Relaxed point defects in Ga2SnTe (I-42d)

Each is one defect in a periodic cell, named by the atoms that it adds and removes. Nearby atoms may have rearranged, and its site needn't be the most stable one. Unless it was free, the lattice is the bulk crystal's, which may come from another functional.

Ga in place of one Sn atom (Ga65Sn31Te32, charge -1), relaxed in r2SCAN+rVV10:
128
Lattice="12.3197 12.3197 0 -12.3197 12.3197 0 0 12.3197 12.4275" pbc="T T T"
Te 3.047 3.062 0.011
Sn -6.16 6.169 0.002
Sn -0.004 6.153 -0.001
Sn 6.158 6.168 0.001
Te -3.09 9.239 0
Te 3.078 9.232 -0.001
Te -9.256 9.263 0.001
Sn -6.182 12.334 0.001
Sn -0.001 12.33 0
Sn 6.179 12.33 0
Te 3.079 15.396 0.001
Sn 0.003 18.513 0.001
Te -3.058 21.576 0.001
Ga -1.326 23.216 1.435
Ga -1.435 4.597 1.547
Ga 4.736 10.787 1.543
Ga -10.982 13.741 1.46
Ga -7.605 16.925 1.527
Ga -1.426 16.957 1.541
Ga -4.719 20.037 1.536
Ga -4.734 7.696 1.568
Ga 1.425 7.687 1.556
Ga -7.606 10.783 1.559
Ga -1.429 10.78 1.55
Ga -4.735 13.856 1.555
Ga 1.427 13.861 1.564
Ga 7.613 13.86 1.565
Ga 4.737 16.941 1.556
Ga 1.442 20.04 1.566
Te -3.072 6.152 3.107
Sn 0.002 9.245 3.107
Sn -6.163 9.254 3.105
Sn 6.167 9.254 3.102
Te -3.081 12.313 3.113
Te 3.083 12.315 3.114
Sn -12.297 15.365 3.058
Sn -6.167 15.409 3.101
Sn -0.004 15.419 3.106
Sn 6.166 15.402 3.105
Te -9.236 18.469 3.107
Te -3.078 18.488 3.103
Te 3.084 18.471 3.114
Sn -0.018 21.616 3.057
Te -3.058 24.627 3.092
Te 3.068 24.64 3.104
Ga -10.794 16.802 4.634
Ga -1.527 20.172 4.631
Ga -4.614 23.014 4.65
Ga 1.543 22.982 4.641
Ga -1.544 26.306 4.635
Ga -1.538 7.814 4.666
Ga -4.623 10.663 4.67
Ga 1.533 10.672 4.669
Ga -7.701 13.958 4.653
Ga -1.537 13.98 4.665
Ga 4.622 13.987 4.67
Ga -4.619 16.83 4.653
Ga 1.536 16.835 4.671
Ga 7.7 16.832 4.658
Ga -7.703 20.145 4.655
Ga 4.622 20.137 4.66
Sn -3.076 9.248 6.222
Sn 3.073 9.247 6.225
Te -6.144 12.32 6.226
Te -0.008 12.317 6.226
Te 6.143 12.311 6.222
Sn -9.239 15.406 6.205
Sn -3.077 15.415 6.22
Sn 3.071 15.406 6.225
Sn 9.24 15.403 6.206
Te -6.165 18.477 6.213
Te -0.008 18.494 6.205
Te 6.157 18.473 6.215
Sn -3.083 21.574 6.205
Sn 3.08 21.574 6.209
Te -0.002 24.638 6.2
Te -0.001 30.781 6.205
Ga -1.662 10.774 7.795
Ga -4.478 13.856 7.787
Ga 1.654 13.864 7.786
Ga -7.818 16.938 7.777
Ga -1.63 16.935 7.78
Ga 4.51 16.935 7.776
Ga -10.695 20.03 7.772
Ga -4.505 20.026 7.764
Ga 1.66 20.019 7.752
Ga 7.809 20.021 7.763
Ga -7.842 23.11 7.8
Ga -1.648 23.102 7.764
Ga 4.516 23.1 7.769
Ga -4.515 26.182 7.752
Ga 1.648 26.18 7.754
Ga -1.661 29.261 7.766
Te -6.15 15.401 9.324
Te -0.009 15.382 9.336
Sn -9.245 18.5 9.321
Sn -3.08 18.483 9.32
Sn 3.075 18.483 9.32
Sn 9.242 18.493 9.32
Te -12.317 21.574 9.337
Te -6.167 21.553 9.326
Te 0.004 21.552 9.318
Te 6.164 21.557 9.321
Sn -3.086 24.647 9.313
Sn 3.084 24.653 9.316
Te -6.162 27.708 9.324
Te 0.001 27.717 9.319
Sn -3.041 12.349 9.362
Sn -9.289 24.626 9.367
Ga -4.602 17.046 10.895
Ga 1.54 17.039 10.867
Ga -7.717 19.923 10.896
Ga -1.542 19.908 10.877
Ga 4.622 19.906 10.865
Ga -4.633 23.226 10.875
Ga 1.543 23.219 10.87
Ga 7.722 23.21 10.872
Ga -7.732 26.078 10.875
Ga -1.546 26.069 10.87
Ga 4.629 26.069 10.876
Ga -4.625 29.38 10.863
Ga 1.537 29.385 10.878
Ga -1.544 32.249 10.866
Ga -1.431 13.652 10.971
Ga -10.893 23.311 10.986
Ga 0.003 12.34 12.424
Te -3.062 15.371 12.417
Te -3.086 27.721 12.426

Sn in place of one Te atom (Ga64Sn33Te31, charge -2), relaxed in r2SCAN+rVV10:
128
Lattice="12.3197 12.3197 0 -12.3197 12.3197 0 0 12.3197 12.4275" pbc="T T T"
Te -3.079 3.082 0.002
Sn -6.158 6.172 -0.001
Sn 6.159 6.161 -0.001
Te -9.248 15.389 0.008
Te -3.079 21.55 0.002
Te 3.08 21.556 0.007
Sn -0.001 24.651 0.038
Ga -1.416 10.787 1.529
Ga 4.738 10.772 1.541
Ga 1.421 13.854 1.541
Ga -1.435 16.941 1.54
Ga 4.73 16.937 1.544
Ga -1.404 4.625 1.551
Ga -4.729 7.711 1.557
Ga 1.437 7.696 1.557
Ga -7.596 10.81 1.554
Ga 7.59 13.85 1.557
Ga -10.906 13.88 1.612
Ga -4.734 13.863 1.554
Ga -7.588 16.936 1.55
Ga -4.736 20.015 1.558
Ga 1.41 20.019 1.566
Ga -1.417 23.079 1.588
Te -3.08 6.159 3.101
Sn -0.001 9.248 3.1
Sn 6.162 9.248 3.113
Sn -6.174 9.251 3.1
Te -3.077 12.307 3.102
Te 3.083 12.314 3.1
Te 9.226 12.318 3.091
Sn -6.167 15.397 3.115
Sn 0.001 15.407 3.099
Sn 6.165 15.412 3.102
Te -9.247 18.462 3.113
Te -3.076 18.475 3.104
Te 3.085 18.471 3.103
Sn 0.063 21.582 3.149
Te 3.077 24.618 3.112
Sn 12.243 15.394 3.159
Ga -1.533 7.811 4.662
Ga -4.633 10.671 4.66
Ga 1.544 10.667 4.655
Ga -7.733 13.983 4.662
Ga -1.543 13.976 4.654
Ga 4.628 13.975 4.658
Ga -10.778 16.783 4.673
Ga -4.621 16.831 4.652
Ga 1.53 16.838 4.663
Ga 7.698 16.836 4.671
Ga -7.706 20.13 4.653
Ga 4.62 20.132 4.672
Ga -1.552 20.177 4.66
Ga -4.597 22.978 4.661
Ga 1.47 23.1 4.747
Ga -1.49 26.165 4.733
Sn 9.269 15.401 6.148
Sn -3.081 9.248 6.209
Sn 3.083 9.25 6.218
Te 0 12.314 6.213
Te 6.169 12.32 6.206
Sn -3.08 15.41 6.215
Sn 3.079 15.409 6.209
Te -6.165 18.475 6.206
Te -0.005 18.489 6.213
Te 6.162 18.476 6.216
Sn 3.059 21.581 6.159
Sn -0.006 24.648 6.209
Te 6.151 24.636 6.213
Te 0.002 30.792 6.216
Sn -3.07 21.595 6.267
Sn 3.068 27.701 6.275
Ga -4.514 20.025 7.741
Ga -1.525 23.153 7.682
Ga 1.532 26.114 7.678
Ga -4.456 26.186 7.748
Ga -1.652 10.775 7.775
Ga -4.512 13.855 7.756
Ga 1.654 13.864 7.768
Ga -7.801 16.936 7.76
Ga 4.517 16.933 7.775
Ga -1.649 16.95 7.769
Ga -10.667 20.013 7.761
Ga 1.666 20.047 7.758
Ga 7.814 20.019 7.766
Ga -7.801 23.108 7.769
Ga 4.47 23.09 7.766
Ga -1.654 29.227 7.764
Sn -3.079 12.329 9.322
Sn 3.079 12.325 9.325
Te -6.15 15.396 9.328
Te -0.003 15.395 9.328
Sn -9.235 18.48 9.32
Sn -3.083 18.501 9.315
Sn 3.077 18.485 9.309
Sn 9.249 18.475 9.307
Te -6.158 21.556 9.324
Te -0.002 21.552 9.325
Te 6.161 21.551 9.32
Sn -3.055 24.577 9.262
Sn 3.069 24.716 9.27
Te -6.148 27.705 9.314
Te 0.019 27.72 9.321
Te 0.004 33.875 9.326
Ga 1.567 23.226 10.825
Ga -1.557 26.055 10.823
Ga -1.536 13.74 10.889
Ga -4.612 17.059 10.871
Ga 1.549 17.058 10.88
Ga -7.705 19.914 10.872
Ga -1.522 19.915 10.863
Ga 4.62 19.901 10.87
Ga -10.786 23.226 10.892
Ga -4.614 23.247 10.862
Ga 7.699 23.208 10.874
Ga -7.699 26.078 10.874
Ga 4.618 26.051 10.868
Ga -4.619 29.373 10.869
Ga 1.522 29.373 10.864
Ga -1.547 32.223 10.874
Sn -0.002 18.493 12.425
Te -3.08 21.559 12.417
Te 3.081 21.555 12.422
Sn -6.161 24.645 12.425
Sn 0.004 24.647 12.388
Sn 6.162 24.65 12.426
Te -3.079 27.704 12.417
Te 3.079 27.717 12.418
Sn 0.004 30.807 12.425
